Relaxed surfaces of HgTlMgAgSe4 (I-4)

Miller indices refer to the conventional cell with roughly a = 6.1 Å, c = 12.2 Å. A slab's termination, or an adsorbate's site, needn't be the most stable one. Unless it was free, the lattice is the bulk crystal's, which may come from another functional.

A (001) slab (6 Ag, 6 Hg, 6 Mg, 24 Se and 6 Tl atoms), relaxed in r2SCAN with the first 28 atoms held:
48
Lattice="6.1258 0 0 0 12.2517 0 0 0 32.6509" pbc="T T F"
Se 1.559 1.504 11.697
Se 4.567 4.621 11.697
Se 1.559 7.63 11.697
Se 4.567 10.747 11.697
Tl 0 0 13.284
Hg 3.063 3.063 13.284
Tl 0 6.126 13.284
Hg 3.063 9.189 13.284
Se 4.621 1.559 14.871
Se 1.504 4.567 14.871
Se 4.621 7.685 14.871
Se 1.504 10.692 14.871
Ag 3.063 0 16.325
Mg 0 3.063 16.325
Ag 3.063 6.126 16.325
Mg 0 9.189 16.325
Se 1.504 1.558 17.78
Se 4.622 4.567 17.78
Se 1.504 7.684 17.78
Se 4.622 10.693 17.78
Hg 0 0 19.367
Tl 3.063 3.063 19.367
Hg 0 6.126 19.367
Tl 3.063 9.189 19.367
Se 4.567 1.504 20.954
Se 1.558 4.622 20.954
Se 4.567 7.63 20.954
Se 1.558 10.748 20.954
Tl 1.153 7.875 6.926
Se 4.341 1.569 8.588
Hg 6.116 12.134 8.557
Se 0.829 5.391 8.733
Se 1.842 10.511 8.689
Se 5.14 7.009 8.849
Mg 3.079 0.005 10.211
Ag 5.924 2.889 10.215
Ag 6.125 9.206 10.188
Mg 2.98 6.072 10.251
Mg 3.079 6.01 22.378
Mg 3.096 0.087 22.456
Ag 0.077 2.973 22.459
Ag 6.021 9.299 22.526
Se 2.216 2.248 23.919
Se 3.972 3.935 23.874
Se 1.356 7.271 23.857
Hg 2.968 9.129 24.023
Se 4.584 10.965 24.045
Tl 1.66 4.713 25.714

A (100) slab (4 Ag, 4 Hg, 4 Mg, 16 Se and 4 Tl atoms), relaxed in r2SCAN with the first 12 atoms held:
32
Lattice="6.1258 0 0 0 12.1673 0 0 0 26.7057" pbc="T T F"
Tl 3.063 0 11.821
Ag 0 3.042 11.821
Hg 3.063 6.084 11.821
Mg 0 9.125 11.821
Se 4.621 7.671 13.325
Se 1.504 10.58 13.326
Se 4.567 1.587 13.381
Se 1.559 4.497 13.38
Hg 0 0 14.884
Mg 3.063 3.042 14.884
Tl 0 6.084 14.884
Ag 3.063 9.125 14.884
Se 2.321 11.423 7.115
Se 4.075 0.883 7.328
Tl 4.975 7.2 8.739
Hg 0.175 11.948 8.68
Ag 2.441 9.708 9.046
Mg 3.455 2.566 9.216
Se 4.608 4.56 10.155
Se 1.434 7.675 10.228
Se 1.457 1.554 10.324
Se 4.669 10.559 10.317
Se 4.52 4.476 16.389
Se 1.606 7.637 16.382
Se 1.629 1.592 16.478
Se 4.581 10.644 16.551
Mg 5.733 8.649 17.49
Ag 0.622 3.624 17.659
Tl 4.213 1.116 17.967
Hg 2.888 5.864 18.026
Se 5.114 6.967 19.378
Se 0.742 5.34 19.591

A (001) slab (3 Ag, 3 Hg, 3 Mg, 12 Se and 3 Tl atoms), relaxed in r2SCAN with the first 12 atoms held:
24
Lattice="6.1258 0 0 0 6.1258 0 0 0 31.0639" pbc="T T F"
Tl 0 0 11.697
Hg 3.063 3.063 11.697
Se 1.559 1.504 13.284
Se 4.567 4.621 13.284
Mg 3.063 0 14.738
Ag 0 3.063 14.738
Se 4.567 1.504 16.193
Se 1.558 4.622 16.193
Hg 0 0 17.78
Tl 3.063 3.063 17.78
Se 1.504 1.558 19.367
Se 4.622 4.567 19.367
Se 2.212 2.218 7.356
Se 3.914 3.907 7.356
Ag 3.063 0 8.516
Mg 0 3.063 8.645
Se 4.65 1.508 10.127
Se 1.476 4.618 10.127
Ag 3.063 0 20.822
Mg 0 3.063 20.757
Se 4.89 1.358 22.327
Se 1.235 4.768 22.327
Hg 3.063 3.063 22.542
Tl 0 0 24.585

A (102) slab (5 Ag, 5 Hg, 5 Mg, 20 Se and 5 Tl atoms), relaxed in r2SCAN with the first 8 atoms held:
40
Lattice="6.1258 0 0 0 17.2669 0 0 0 23.1657" pbc="T T F"
Se 1.504 4.215 11.517
Ag 3.063 2.084 11.583
Tl 3.063 6.4 11.583
Se 1.558 8.625 11.61
Mg 3.063 10.717 11.583
Se 1.559 12.81 11.555
Hg 3.063 15.034 11.583
Se 1.504 17.219 11.649
Se 1.568 13.005 6.926
Se 1.356 8.651 7.043
Se 1.304 4.28 7.102
Se 1.552 17.171 7.239
Ag 2.469 6.453 7.783
Tl 2.634 10.786 7.8
Hg 2.657 2.302 7.889
Mg 2.735 15.028 7.853
Ag 0.28 12.823 9.21
Mg 0.068 4.319 9.31
Hg 0.04 8.48 9.335
Se 4.572 6.342 9.362
Se 4.687 14.921 9.437
Tl 6.121 17.192 9.391
Se 4.702 2.181 9.509
Se 4.637 10.793 9.519
Se 4.769 2.044 13.632
Se 4.612 10.597 13.649
Hg 0.016 4.388 13.77
Se 4.642 6.568 13.759
Tl 6.104 12.835 13.805
Se 4.605 15.074 13.779
Mg 0.041 17.095 13.79
Ag 0.34 8.634 14.009
Tl 2.694 2.05 15.223
Ag 2.522 14.978 15.344
Mg 2.717 6.486 15.397
Hg 2.592 10.565 15.381
Se 1.535 4.299 15.987
Se 1.371 12.798 16.039
Se 1.404 17.204 15.963
Se 1.503 8.432 16.323

A (101) slab (3 Ag, 3 Hg, 3 Mg, 12 Se and 3 Tl atoms), relaxed in r2SCAN with the first 10 atoms held:
24
Lattice="6.1258 0 0 -3.0629 6.8112 0 0 0 30.0767" pbc="T T F"
Se 4.567 0.585 11.934
Ag 3.063 5.396 12.672
Se 1.504 3.395 13.41
Hg 3.063 1.302 14.039
Se -1.504 5.995 14.718
Mg 0 4.019 15.407
Se 4.621 2.043 16.096
Tl 3.063 6.736 16.775
Se 1.504 4.641 17.405
Ag 3.063 2.641 18.143
Se 1.209 6.102 7.638
Ag -0.111 0.977 8.142
Hg 2.88 4.873 9.064
Se 1.747 2.189 9.241
Mg 3.133 0.082 9.822
Se -1.333 4.862 10.704
Tl 0.089 2.568 11.33
Se 1.461 0.662 18.858
Hg -0.001 5.485 19.566
Se -1.351 3.209 20.093
Mg -0.009 1.136 20.986
Tl 2.616 3.712 21.616
Se 1.44 6.044 21.716
Se 1.831 1.546 22.673
